Relaxed structures from a DFT study of an adlayer of NiCp on Ni/Si-terminated NiSi(111)

They can include metastable forms and reference structures, such as a clean host or a free molecule. Learned potentials proposed many of the starting structures, and made any amorphous part.

A slab (C20H20Ni46Si48), relaxed in rev-vdW-DF2 with the first 51 atoms held:
134
Lattice="12.2077 0 0 -3.6401 9.4845 0 0 0 27.5" pbc="T T F"
Si 10.925 0.632 6
Si 5.643 3.794 6
Si 0.36 6.955 6
Ni 10.224 2.833 6.214
Ni 4.942 5.995 6.214
Ni -0.341 9.156 6.214
Si 5.426 0.475 6.349
Si 0.144 3.637 6.349
Si 7.069 6.798 6.349
Si 1.746 1.488 6.425
Si 8.671 4.65 6.425
Si 3.389 7.811 6.425
Ni 3.874 2.291 6.56
Ni -1.409 5.453 6.56
Ni 5.516 8.614 6.56
Si 8.455 1.331 6.774
Si 3.172 4.492 6.774
Si -2.11 7.654 6.774
Ni 6.365 2.25 7.511
Ni 1.083 5.412 7.511
Ni 8.008 8.573 7.511
Ni -0.119 1.743 7.78
Ni 6.806 4.905 7.78
Ni 1.523 8.066 7.78
Si 9.998 2.662 8.517
Si 4.716 5.824 8.517
Si -0.567 8.985 8.517
Ni 2.372 1.702 8.731
Ni 9.297 4.863 8.731
Ni 4.015 8.025 8.731
Si 6.102 0.357 8.942
Si 4.499 2.505 8.866
Si 0.82 3.518 8.942
Si -0.783 5.667 8.866
Si 7.745 6.68 8.942
Si 6.142 8.828 8.866
Ni 8.229 1.16 9.077
Ni 2.947 4.321 9.077
Ni -2.336 7.483 9.077
Si 0.603 0.2 9.291
Si 7.528 3.361 9.291
Si 2.246 6.522 9.291
Ni 10.721 1.119 10.028
Ni 5.438 4.28 10.028
Ni 0.156 7.441 10.028
Ni 4.236 0.612 10.296
Ni -1.046 3.773 10.296
Ni 5.879 6.934 10.296
Si 2.147 1.531 11.033
Si 9.072 4.692 11.033
Si 3.789 7.854 11.033
Ni 6.714 0.575 11.279
Ni 1.431 3.722 11.275
Ni 8.35 6.877 11.302
Si 8.869 1.315 11.425
Si 3.578 4.463 11.421
Si -1.71 7.669 11.391
Si 5.173 2.363 11.487
Ni 7.334 3.143 11.547
Si -0.079 5.536 11.474
Si 6.831 8.7 11.479
Ni 2.048 6.322 11.612
Ni -3.256 9.466 11.568
Si -0.309 2.222 11.803
Si 6.588 5.362 11.762
Si 1.33 8.554 11.783
Ni 4.463 6.259 12.501
Ni 9.738 3.117 12.573
Ni -0.801 9.456 12.562
Ni -1.977 5.761 12.771
Ni 4.936 8.911 12.786
Ni 3.306 2.588 12.911
Ni 5.789 2.513 13.69
Si 1.315 3.377 13.695
Si 8.208 6.609 13.737
Si 6.626 0.287 13.751
Si 7.87 3.454 13.833
Ni 0.531 5.648 13.755
Ni 7.37 8.837 13.788
Si 0.928 0.169 13.875
Si -0.992 7.5 13.946
Ni -0.584 1.895 13.986
Si 4.274 4.317 14.026
Ni 6.38 5.12 13.967
Si 2.65 6.546 13.986
Ni 1.156 8.242 13.989
Si 9.436 1.174 14.1
Si -1.183 4.154 14.138
Si 5.746 7.276 14.146
Si 4.175 0.914 14.293
Ni -2.768 7.826 15.339
Ni 7.593 1.807 15.394
Ni 4.35 6.075 15.556
Ni 0.264 3.676 15.693
H 3.489 8.573 16.192
H 1.522 1.234 16.317
H 9.676 5.181 16.406
H 7.337 4.439 16.631
H 5.152 2.881 16.701
C 9.652 6.217 16.733
H -0.395 6.803 16.664
C 3.832 7.686 16.708
C 1.096 2.103 16.806
C -1.429 7.082 16.848
C 6.168 2.558 16.908
C 7.322 3.387 16.897
H 2.84 3.482 16.886
H 6.036 8.043 16.875
H 11.147 1.539 17.046
H 1.949 6.547 17.016
C 5.188 7.385 17.05
C 1.795 3.301 17.111
H 7.484 6.588 17.052
C 8.495 6.968 17.077
C 6.581 1.233 17.236
C -0.27 2.272 17.183
C 8.451 2.578 17.193
H 9.478 2.918 17.237
C 3.022 6.606 17.157
H 5.914 0.381 17.345
C -1.897 8.36 17.294
C 7.993 1.24 17.417
C 8.901 8.286 17.444
H -1.264 9.218 17.502
H 8.608 0.398 17.716
C 0.867 4.21 17.715
C 5.197 6.132 17.74
C -0.403 3.58 17.753
C 3.872 5.661 17.809
H 8.25 9.089 17.778
H 1.08 5.187 18.131
H -1.3 4.023 18.176
H 6.06 5.624 18.161
H 3.564 4.749 18.31

A slab (C25H25Ni47Si48), relaxed in rev-vdW-DF2 with the first 51 atoms held:
145
Lattice="12.2077 0 0 -3.6401 9.4845 0 0 0 27.5" pbc="T T F"
Si 10.925 0.632 6
Si 5.643 3.794 6
Si 0.36 6.955 6
Ni 10.224 2.833 6.214
Ni 4.942 5.995 6.214
Ni -0.341 9.156 6.214
Si 5.426 0.475 6.349
Si 0.144 3.637 6.349
Si 7.069 6.798 6.349
Si 1.746 1.488 6.425
Si 8.671 4.65 6.425
Si 3.389 7.811 6.425
Ni 3.874 2.291 6.56
Ni -1.409 5.453 6.56
Ni 5.516 8.614 6.56
Si 8.455 1.331 6.774
Si 3.172 4.492 6.774
Si -2.11 7.654 6.774
Ni 6.365 2.25 7.511
Ni 1.083 5.412 7.511
Ni 8.008 8.573 7.511
Ni -0.119 1.743 7.78
Ni 6.806 4.905 7.78
Ni 1.523 8.066 7.78
Si 9.998 2.662 8.517
Si 4.716 5.824 8.517
Si -0.567 8.985 8.517
Ni 2.372 1.702 8.731
Ni 9.297 4.863 8.731
Ni 4.015 8.025 8.731
Si 6.102 0.357 8.942
Si 4.499 2.505 8.866
Si 0.82 3.518 8.942
Si -0.783 5.667 8.866
Si 7.745 6.68 8.942
Si 6.142 8.828 8.866
Ni 8.229 1.16 9.077
Ni 2.947 4.321 9.077
Ni -2.336 7.483 9.077
Si 0.603 0.2 9.291
Si 7.528 3.361 9.291
Si 2.246 6.522 9.291
Ni 10.721 1.119 10.028
Ni 5.438 4.28 10.028
Ni 0.156 7.441 10.028
Ni 4.236 0.612 10.296
Ni -1.046 3.773 10.296
Ni 5.879 6.934 10.296
Si 2.147 1.531 11.033
Si 9.072 4.692 11.033
Si 3.789 7.854 11.033
Ni 6.698 0.581 11.315
Ni 1.435 3.736 11.269
Ni 8.368 6.883 11.262
Si 8.857 1.315 11.409
Si 3.584 4.523 11.411
Si -0.088 5.539 11.449
Si -1.703 7.684 11.4
Si 5.177 2.39 11.454
Si 6.852 8.702 11.479
Ni 0.408 0.004 11.602
Ni 7.325 3.152 11.556
Ni 2.034 6.333 11.615
Si -0.302 2.233 11.804
Si 6.6 5.378 11.754
Si 1.329 8.55 11.768
Ni 9.74 3.113 12.548
Ni 4.483 6.305 12.579
Ni -0.827 9.453 12.59
Ni -1.987 5.765 12.745
Ni 3.293 2.614 12.825
Ni 4.957 8.916 12.79
Ni 5.815 2.497 13.691
Si 1.299 3.372 13.699
Ni 0.48 5.644 13.728
Si 8.214 6.632 13.656
Si 6.651 0.252 13.825
Si 7.887 3.468 13.819
Ni 7.417 8.892 13.765
Si 0.948 0.293 13.99
Ni -0.599 1.948 13.997
Si 4.3 4.253 13.978
Ni 6.421 5.126 13.954
Si 2.575 6.495 13.967
Si -1.03 7.436 13.987
Ni 1.14 8.209 13.951
Si 4.214 0.962 14.116
Si 9.454 1.182 14.065
Si -1.246 4.175 14.134
Si 5.834 7.359 14.233
Ni 4.358 6.056 15.249
Ni -2.903 7.831 15.331
Ni 7.644 1.834 15.393
Ni -0.821 9.304 15.371
Ni 0.224 3.8 15.68
H 4.948 0.946 16.336
H 9.247 5.203 16.313
H 1.569 1.494 16.579
H 9.718 3.228 16.637
H 1.432 7.789 16.566
H 3.821 8.392 16.609
H 7.294 4.487 16.682
C 9.213 6.224 16.672
H 7.019 6.718 16.679
C 4.171 0.364 16.849
H 2.802 3.865 16.804
C 8.046 7.031 16.844
C 8.761 2.785 16.885
C 7.502 3.448 16.911
H 2.603 6.047 16.897
C 1.118 2.408 16.954
H -0.832 6.685 16.985
C -1.864 7.013 17
C 1.772 3.666 17.08
C 3.653 6.208 17.117
C 4.243 7.53 17.116
C 8.542 1.408 17.233
C 6.515 2.496 17.239
C 0.969 8.5 17.249
H 9.304 0.642 17.329
C -0.239 2.573 17.349
H 5.458 2.712 17.331
C 8.461 8.314 17.295
H 11.215 1.795 17.356
C -2.327 8.32 17.395
C 7.148 1.238 17.461
H 7.809 9.15 17.521
C 0.819 4.607 17.588
C -0.422 3.937 17.745
H 6.654 0.332 17.799
H 0.999 5.646 17.843
H -1.726 9.099 17.854
C 3.718 0.99 18.101
H -1.337 4.381 18.127
C 4.401 5.423 18.068
C 5.265 7.536 18.085
H 3.37 2.014 18.206
H 4.203 4.39 18.342
H 5.886 8.381 18.367
C 0.755 8.341 18.596
C 5.365 6.245 18.652
C 3.852 0.086 19.124
H 0.984 7.456 19.19
H 6.088 5.941 19.409
H 3.602 0.264 20.169

A slab (C25H25Ni47Si48), relaxed in rev-vdW-DF2 with the first 51 atoms held:
145
Lattice="12.2077 0 0 -3.6401 9.4845 0 0 0 27.5" pbc="T T F"
Si 10.925 0.632 6
Si 5.643 3.794 6
Si 0.36 6.955 6
Ni 10.224 2.833 6.214
Ni 4.942 5.995 6.214
Ni -0.341 9.156 6.214
Si 5.426 0.475 6.349
Si 0.144 3.637 6.349
Si 7.069 6.798 6.349
Si 1.746 1.488 6.425
Si 8.671 4.65 6.425
Si 3.389 7.811 6.425
Ni 3.874 2.291 6.56
Ni -1.409 5.453 6.56
Ni 5.516 8.614 6.56
Si 8.455 1.331 6.774
Si 3.172 4.492 6.774
Si -2.11 7.654 6.774
Ni 6.365 2.25 7.511
Ni 1.083 5.412 7.511
Ni 8.008 8.573 7.511
Ni -0.119 1.743 7.78
Ni 6.806 4.905 7.78
Ni 1.523 8.066 7.78
Si 9.998 2.662 8.517
Si 4.716 5.824 8.517
Si -0.567 8.985 8.517
Ni 2.372 1.702 8.731
Ni 9.297 4.863 8.731
Ni 4.015 8.025 8.731
Si 6.102 0.357 8.942
Si 4.499 2.505 8.866
Si 0.82 3.518 8.942
Si -0.783 5.667 8.866
Si 7.745 6.68 8.942
Si 6.142 8.828 8.866
Ni 8.229 1.16 9.077
Ni 2.947 4.321 9.077
Ni -2.336 7.483 9.077
Si 0.603 0.2 9.291
Si 7.528 3.361 9.291
Si 2.246 6.522 9.291
Ni 10.721 1.119 10.028
Ni 5.438 4.28 10.028
Ni 0.156 7.441 10.028
Ni 4.236 0.612 10.296
Ni -1.046 3.773 10.296
Ni 5.879 6.934 10.296
Si 2.147 1.531 11.033
Si 9.072 4.692 11.033
Si 3.789 7.854 11.033
Ni 6.688 0.58 11.332
Ni 1.432 3.731 11.265
Ni 8.363 6.883 11.269
Si 8.853 1.319 11.407
Si 3.576 4.519 11.406
Si -1.701 7.678 11.401
Si 5.162 2.384 11.469
Si -0.092 5.537 11.47
Si 6.84 8.704 11.476
Ni 7.318 3.154 11.558
Ni 2.024 6.332 11.611
Ni -3.24 9.476 11.579
Si -0.298 2.227 11.8
Si 6.592 5.375 11.756
Si 1.317 8.552 11.801
Ni 9.754 3.12 12.537
Ni 4.46 6.294 12.583
Ni -0.843 9.456 12.609
Ni 3.263 2.627 12.843
Ni -1.991 5.775 12.755
Ni 4.941 8.912 12.786
Ni 5.828 2.49 13.686
Si 1.289 3.425 13.703
Si 8.205 6.622 13.662
Si 6.643 0.204 13.848
Si 7.901 3.48 13.814
Ni 0.451 5.677 13.765
Ni 7.383 8.874 13.757
Si 0.913 0.202 13.931
Si 9.478 1.188 14.036
Ni -0.57 1.933 13.988
Si 4.31 4.244 13.979
Ni 6.415 5.126 13.957
Si 2.542 6.555 13.955
Si -1.084 7.494 14.04
Ni 1.078 8.263 13.998
Si 4.113 1.005 14.149
Si -1.247 4.173 14.146
Si 5.797 7.35 14.223
Ni 4.318 6.056 15.249
Ni 7.675 1.797 15.31
Ni -2.943 7.849 15.354
Ni 0.207 3.729 15.697
Ni 5.445 0.833 15.84
H 9.22 5.164 16.243
H 3.099 0.021 16.389
H 1.452 1.315 16.512
C 9.151 6.173 16.636
H 6.951 6.595 16.569
H 1.158 7.474 16.64
H 3.599 8.231 16.577
H 9.49 3.18 16.757
H 7.045 4.366 16.755
H 2.491 5.821 16.829
C 7.958 6.931 16.795
C 1.021 2.224 16.916
C 8.538 2.697 16.943
H 2.758 3.617 16.941
C 7.262 3.323 16.963
C -1.962 6.992 17.037
C 4.09 7.37 17.024
C 3.965 0.045 17.056
C 3.515 6.048 17.107
H -0.917 6.701 17.062
C 8.342 1.308 17.236
H 11.077 1.666 17.168
C 1.708 3.447 17.154
C -0.351 2.413 17.257
C 6.287 2.36 17.344
C 8.311 8.209 17.324
H 9.123 0.564 17.351
C 0.969 8.254 17.376
C 6.952 1.102 17.527
C -2.494 8.246 17.486
H 5.273 2.599 17.642
H 7.626 9.015 17.559
C -0.504 3.756 17.736
C 0.764 4.39 17.679
H -1.919 9.053 17.928
H 6.545 0.227 18.028
H 0.968 5.402 18.018
C 5.138 7.423 17.984
H -1.417 4.21 18.11
C 4.282 5.316 18.073
H 5.749 8.288 18.221
C 3.833 0.736 18.337
H 4.105 4.292 18.39
H 3.339 1.695 18.489
C 5.257 6.171 18.607
C 1.259 8.224 18.722
H 1.796 7.436 19.251
C 0.77 9.445 19.317
H 5.995 5.902 19.361
H 4.49 0.22 20.373

A slab (C25H25Ni47Si48), relaxed in rev-vdW-DF2 with the first 51 atoms held:
145
Lattice="12.2077 0 0 -3.6401 9.4845 0 0 0 27.5" pbc="T T F"
Si 10.925 0.632 6
Si 5.643 3.794 6
Si 0.36 6.955 6
Ni 10.224 2.833 6.214
Ni 4.942 5.995 6.214
Ni -0.341 9.156 6.214
Si 5.426 0.475 6.349
Si 0.144 3.637 6.349
Si 7.069 6.798 6.349
Si 1.746 1.488 6.425
Si 8.671 4.65 6.425
Si 3.389 7.811 6.425
Ni 3.874 2.291 6.56
Ni -1.409 5.453 6.56
Ni 5.516 8.614 6.56
Si 8.455 1.331 6.774
Si 3.172 4.492 6.774
Si -2.11 7.654 6.774
Ni 6.365 2.25 7.511
Ni 1.083 5.412 7.511
Ni 8.008 8.573 7.511
Ni -0.119 1.743 7.78
Ni 6.806 4.905 7.78
Ni 1.523 8.066 7.78
Si 9.998 2.662 8.517
Si 4.716 5.824 8.517
Si -0.567 8.985 8.517
Ni 2.372 1.702 8.731
Ni 9.297 4.863 8.731
Ni 4.015 8.025 8.731
Si 6.102 0.357 8.942
Si 4.499 2.505 8.866
Si 0.82 3.518 8.942
Si -0.783 5.667 8.866
Si 7.745 6.68 8.942
Si 6.142 8.828 8.866
Ni 8.229 1.16 9.077
Ni 2.947 4.321 9.077
Ni -2.336 7.483 9.077
Si 0.603 0.2 9.291
Si 7.528 3.361 9.291
Si 2.246 6.522 9.291
Ni 10.721 1.119 10.028
Ni 5.438 4.28 10.028
Ni 0.156 7.441 10.028
Ni 4.236 0.612 10.296
Ni -1.046 3.773 10.296
Ni 5.879 6.934 10.296
Si 2.147 1.531 11.033
Si 9.072 4.692 11.033
Si 3.789 7.854 11.033
Ni 6.698 0.582 11.322
Ni 1.428 3.727 11.282
Ni 8.357 6.875 11.278
Si 8.863 1.304 11.415
Si 3.576 4.478 11.405
Si -1.705 7.669 11.406
Si 5.176 2.387 11.453
Si -0.076 5.538 11.471
Si 6.851 8.698 11.48
Ni 7.335 3.139 11.551
Ni 2.051 6.321 11.616
Ni -3.236 9.478 11.609
Si -0.305 2.225 11.802
Si 6.593 5.363 11.754
Si 1.332 8.54 11.76
Ni 4.48 6.256 12.484
Ni 9.736 3.107 12.564
Ni -0.812 9.442 12.584
Ni -1.982 5.756 12.761
Ni 4.954 8.891 12.78
Ni 3.308 2.628 12.862
Ni 5.816 2.485 13.674
Si 1.316 3.35 13.728
Si 8.185 6.598 13.677
Si 6.669 0.244 13.822
Si 7.875 3.455 13.828
Ni 0.568 5.619 13.76
Ni 7.387 8.831 13.794
Si 0.937 0.22 13.986
Ni -0.591 1.903 13.987
Si 4.29 4.309 14.044
Ni 6.38 5.106 13.953
Si 2.72 6.486 14.018
Si -0.957 7.417 13.965
Ni 1.216 8.171 13.954
Si 4.238 0.932 14.094
Si 9.454 1.151 14.058
Si -1.191 4.156 14.109
Si 5.737 7.264 14.164
Ni -2.825 7.735 15.313
Ni 7.648 1.789 15.393
Ni -0.818 9.302 15.353
Ni 4.443 6.032 15.625
Ni 0.196 3.72 15.708
H 4.791 1.199 16.331
H 9.593 5.097 16.275
H 1.378 8.025 16.449
H 3.475 8.454 16.43
H 1.613 1.428 16.46
H 7.5 4.449 16.536
H 9.791 3.018 16.594
C 9.48 6.108 16.647
H 7.285 6.427 16.583
C 7.608 3.42 16.847
C 8.26 6.823 16.819
C 4.094 0.547 16.873
C 1.105 2.283 16.897
C 8.81 2.66 16.872
H 2.706 3.825 16.873
C 3.884 7.555 16.877
H -0.615 6.729 16.952
C -1.667 6.979 16.984
H 6.051 8.049 17.005
C 1.691 3.556 17.137
H 11.236 1.527 17.196
C 6.542 2.571 17.216
H 2.108 6.247 17.151
C 5.258 7.334 17.185
C 0.936 8.688 17.19
C 8.479 1.33 17.295
C -0.261 2.341 17.279
H 5.502 2.871 17.283
C 3.169 6.392 17.279
C 8.565 8.125 17.309
C -2.229 8.239 17.403
H 9.179 0.52 17.472
C 7.077 1.282 17.508
H 7.857 8.904 17.574
C 0.685 4.396 17.717
C -0.516 3.654 17.791
C 5.377 6.063 17.823
H 6.51 0.431 17.874
C 4.096 5.485 17.874
H -1.692 9.06 17.866
H 0.792 5.408 18.091
C 3.661 1.097 18.161
H -1.454 4.022 18.198
H 6.284 5.614 18.218
H 3.301 2.106 18.332
H 3.866 4.53 18.336
C 0.758 8.445 18.534
C 3.847 0.146 19.137
H 0.999 7.526 19.07
H 3.624 0.268 20.197

A slab (C30H30Ni48Si48), relaxed in rev-vdW-DF2 with the first 51 atoms held:
156
Lattice="12.2077 0 0 -3.6401 9.4845 0 0 0 27.5" pbc="T T F"
Si 10.925 0.632 6
Si 5.643 3.794 6
Si 0.36 6.955 6
Ni 10.224 2.833 6.214
Ni 4.942 5.995 6.214
Ni -0.341 9.156 6.214
Si 5.426 0.475 6.349
Si 0.144 3.637 6.349
Si 7.069 6.798 6.349
Si 1.746 1.488 6.425
Si 8.671 4.65 6.425
Si 3.389 7.811 6.425
Ni 3.874 2.291 6.56
Ni -1.409 5.453 6.56
Ni 5.516 8.614 6.56
Si 8.455 1.331 6.774
Si 3.172 4.492 6.774
Si -2.11 7.654 6.774
Ni 6.365 2.25 7.511
Ni 1.083 5.412 7.511
Ni 8.008 8.573 7.511
Ni -0.119 1.743 7.78
Ni 6.806 4.905 7.78
Ni 1.523 8.066 7.78
Si 9.998 2.662 8.517
Si 4.716 5.824 8.517
Si -0.567 8.985 8.517
Ni 2.372 1.702 8.731
Ni 9.297 4.863 8.731
Ni 4.015 8.025 8.731
Si 6.102 0.357 8.942
Si 4.499 2.505 8.866
Si 0.82 3.518 8.942
Si -0.783 5.667 8.866
Si 7.745 6.68 8.942
Si 6.142 8.828 8.866
Ni 8.229 1.16 9.077
Ni 2.947 4.321 9.077
Ni -2.336 7.483 9.077
Si 0.603 0.2 9.291
Si 7.528 3.361 9.291
Si 2.246 6.522 9.291
Ni 10.721 1.119 10.028
Ni 5.438 4.28 10.028
Ni 0.156 7.441 10.028
Ni 4.236 0.612 10.296
Ni -1.046 3.773 10.296
Ni 5.879 6.934 10.296
Si 2.147 1.531 11.033
Si 9.072 4.692 11.033
Si 3.789 7.854 11.033
Ni 6.724 0.571 11.247
Ni 1.441 3.733 11.247
Ni 8.366 6.894 11.247
Si 8.866 1.348 11.421
Si 3.584 4.509 11.421
Si -1.699 7.671 11.422
Si 5.224 2.387 11.453
Si -0.058 5.548 11.453
Si 6.867 8.71 11.453
Ni 0.416 0.022 11.625
Ni 7.341 3.183 11.625
Ni 2.058 6.345 11.625
Si -0.327 2.224 11.747
Si 6.598 5.386 11.747
Si 1.315 8.547 11.747
Ni 9.733 3.127 12.595
Ni 4.45 6.289 12.595
Ni -0.832 9.45 12.595
Ni 3.325 2.577 12.742
Ni -1.957 5.739 12.742
Ni 4.968 8.9 12.742
Si 6.574 0.243 13.622
Si 1.291 3.405 13.622
Si 8.216 6.566 13.622
Ni 5.789 2.513 13.736
Ni 0.506 5.674 13.737
Ni 7.431 8.836 13.737
Ni -0.545 1.903 13.922
Ni 6.381 5.065 13.922
Ni 1.098 8.226 13.922
Si 9.513 1.101 14.04
Si 4.23 4.262 14.04
Si -1.052 7.423 14.039
Si 0.985 0.288 14.055
Si 7.91 3.45 14.055
Si 2.627 6.611 14.055
Si 4.147 0.977 14.158
Si -1.136 4.139 14.159
Si 5.789 7.3 14.159
Ni 7.607 1.5 15.332
Ni 2.324 4.66 15.332
Ni -2.958 7.822 15.332
Ni 9.717 2.936 15.463
Ni 4.434 6.098 15.462
Ni -0.848 9.259 15.462
H 0.19 3.009 16.031
H 7.114 6.171 16.03
H 1.833 9.331 16.03
C 6.25 0.447 16.483
H 2.62 2.134 16.549
C 0.967 3.608 16.484
H 9.544 5.295 16.547
C 7.892 6.77 16.483
H 4.263 8.458 16.548
H 5.289 2.479 16.794
C 2.271 3.138 16.767
H 0.007 5.64 16.795
C 9.195 6.299 16.766
H 6.932 8.802 16.795
C 3.913 9.462 16.766
C 6.15 1.823 16.883
C 0.868 4.984 16.883
C 7.793 8.146 16.884
H 4.08 0.962 17.067
H -1.202 4.124 17.07
H 5.722 7.286 17.068
H -0.337 1.524 17.182
H 6.587 4.686 17.181
H 1.305 7.845 17.178
C 8.286 1.065 17.312
C 3.004 4.226 17.312
C -2.279 7.386 17.312
C 7.403 2.197 17.397
C 2.121 5.358 17.397
C -3.162 8.519 17.397
C 3.522 0.114 17.458
C 10.446 3.276 17.46
C 5.164 6.439 17.459
H 9.303 1.029 17.686
H 4.02 4.189 17.686
H -1.262 7.349 17.686
C 11.226 2.087 17.849
H 7.67 3.159 17.806
C 5.943 5.249 17.848
H 2.389 6.319 17.806
C 0.661 8.409 17.846
H -2.893 9.48 17.806
C 2.781 0.473 18.668
C 9.704 3.635 18.669
C 4.422 6.798 18.668
H 2.166 1.366 18.783
H 9.089 4.528 18.783
H 3.807 7.691 18.782
C 10.931 1.76 19.149
C 5.649 4.923 19.148
C 0.367 8.081 19.147
H 11.318 0.902 19.7
C 9.997 2.734 19.664
H 6.036 4.065 19.699
C 4.715 5.897 19.664
H 0.754 7.223 19.696
C -0.566 9.056 19.663
H 9.618 2.765 20.685
H 4.337 5.928 20.685
H -0.943 9.086 20.685

A slab (C30H30Ni48Si48), relaxed in rev-vdW-DF2 with the first 51 atoms held:
156
Lattice="12.2077 0 0 -3.6401 9.4845 0 0 0 27.5" pbc="T T F"
Si 10.925 0.632 6
Si 5.643 3.794 6
Si 0.36 6.955 6
Ni 10.224 2.833 6.214
Ni 4.942 5.995 6.214
Ni -0.341 9.156 6.214
Si 5.426 0.475 6.349
Si 0.144 3.637 6.349
Si 7.069 6.798 6.349
Si 1.746 1.488 6.425
Si 8.671 4.65 6.425
Si 3.389 7.811 6.425
Ni 3.874 2.291 6.56
Ni -1.409 5.453 6.56
Ni 5.516 8.614 6.56
Si 8.455 1.331 6.774
Si 3.172 4.492 6.774
Si -2.11 7.654 6.774
Ni 6.365 2.25 7.511
Ni 1.083 5.412 7.511
Ni 8.008 8.573 7.511
Ni -0.119 1.743 7.78
Ni 6.806 4.905 7.78
Ni 1.523 8.066 7.78
Si 9.998 2.662 8.517
Si 4.716 5.824 8.517
Si -0.567 8.985 8.517
Ni 2.372 1.702 8.731
Ni 9.297 4.863 8.731
Ni 4.015 8.025 8.731
Si 6.102 0.357 8.942
Si 4.499 2.505 8.866
Si 0.82 3.518 8.942
Si -0.783 5.667 8.866
Si 7.745 6.68 8.942
Si 6.142 8.828 8.866
Ni 8.229 1.16 9.077
Ni 2.947 4.321 9.077
Ni -2.336 7.483 9.077
Si 0.603 0.2 9.291
Si 7.528 3.361 9.291
Si 2.246 6.522 9.291
Ni 10.721 1.119 10.028
Ni 5.438 4.28 10.028
Ni 0.156 7.441 10.028
Ni 4.236 0.612 10.296
Ni -1.046 3.773 10.296
Ni 5.879 6.934 10.296
Si 2.147 1.531 11.033
Si 9.072 4.692 11.033
Si 3.789 7.854 11.033
Ni 6.7 0.577 11.3
Ni 1.436 3.727 11.265
Ni 8.36 6.882 11.283
Si 8.855 1.334 11.391
Si 5.189 2.387 11.444
Si 3.582 4.511 11.431
Si -1.701 7.649 11.438
Ni 7.319 3.152 11.549
Si -0.077 5.539 11.469
Si 6.867 8.705 11.459
Ni 0.419 0.013 11.621
Ni 2.051 6.34 11.614
Si -0.321 2.217 11.756
Si 6.592 5.38 11.758
Si 1.33 8.548 11.766
Ni 9.755 3.127 12.574
Ni 4.448 6.293 12.594
Ni -0.812 9.447 12.578
Ni 4.954 8.895 12.73
Ni 3.311 2.596 12.772
Ni -1.971 5.719 12.817
Ni 5.776 2.536 13.715
Si 1.277 3.406 13.655
Ni 0.499 5.675 13.725
Si 8.213 6.6 13.698
Ni 7.434 8.865 13.749
Si 6.643 0.275 13.813
Si 7.867 3.495 13.789
Si 9.481 1.139 13.922
Si 1.005 0.314 14.01
Ni -0.56 1.914 13.956
Ni 6.362 5.119 13.951
Si 2.609 6.59 14.027
Si -1.023 7.44 14.021
Ni 1.132 8.245 13.955
Si 4.199 0.978 14.13
Si 4.224 4.283 14.075
Si 5.801 7.336 14.154
Si -1.158 4.093 14.252
Ni 7.73 1.788 15.302
Ni -2.9 7.896 15.326
Ni 2.295 4.678 15.353
Ni 4.407 6.197 15.437
Ni -0.778 9.301 15.449
H 10.093 2.316 15.923
H -0.155 4.296 15.977
H 8.301 4.48 16.214
H 1.683 2.091 16.267
H 4.568 1.422 16.537
C 8.162 3.456 16.539
H 1.875 8.398 16.526
C 1.776 3.12 16.606
H 7.432 6.263 16.563
C 9.21 2.476 16.676
H 5.853 7.609 16.722
Ni -1.15 3.313 16.783
C 0.695 4.07 16.767
C 8.219 6.96 16.813
H -2.162 5.654 16.911
C 4.042 0.576 17.004
C 6.959 2.884 17.034
C 9.594 6.644 16.974
C 8.054 8.367 17.046
H 7.138 8.942 16.995
H 5.998 3.386 17.085
C 2.952 3.747 17.099
C 8.609 1.289 17.218
H 3.926 3.287 17.224
C 5.122 6.975 17.226
C 1.242 5.279 17.284
C -1.924 7.859 17.29
C 1.211 8.859 17.257
H 9.114 0.359 17.446
C 7.235 1.554 17.445
H 0.699 6.21 17.423
C -2.894 8.912 17.356
C 2.619 5.081 17.506
H 0.937 0.462 17.619
H -0.886 7.914 17.596
H 3.635 8.591 17.721
H 6.51 0.878 17.888
H 6.429 5.213 17.894
H 3.274 5.784 17.992
C 5.675 5.952 18.135
C 4.221 7.758 18.073
C 3.396 0.863 18.291
H 2.753 1.711 18.508
C 1.023 8.463 18.564
H 0.36 2.51 18.783
C -0.718 2.652 18.84
H -0.879 4.911 18.835
C -1.381 3.946 18.899
H 1.484 7.605 19.048
C 0.128 9.39 19.203
C 10.604 1.707 19.432
C 5.14 6.129 19.386
C 4.243 7.26 19.352
C 9.561 3.745 19.503
H 10.807 0.645 19.566
H 8.816 4.52 19.679
C 9.438 2.383 19.835
H 3.679 7.645 20.201
H -0.201 9.338 20.24
H 8.569 1.92 20.302
H 5.365 5.526 20.266
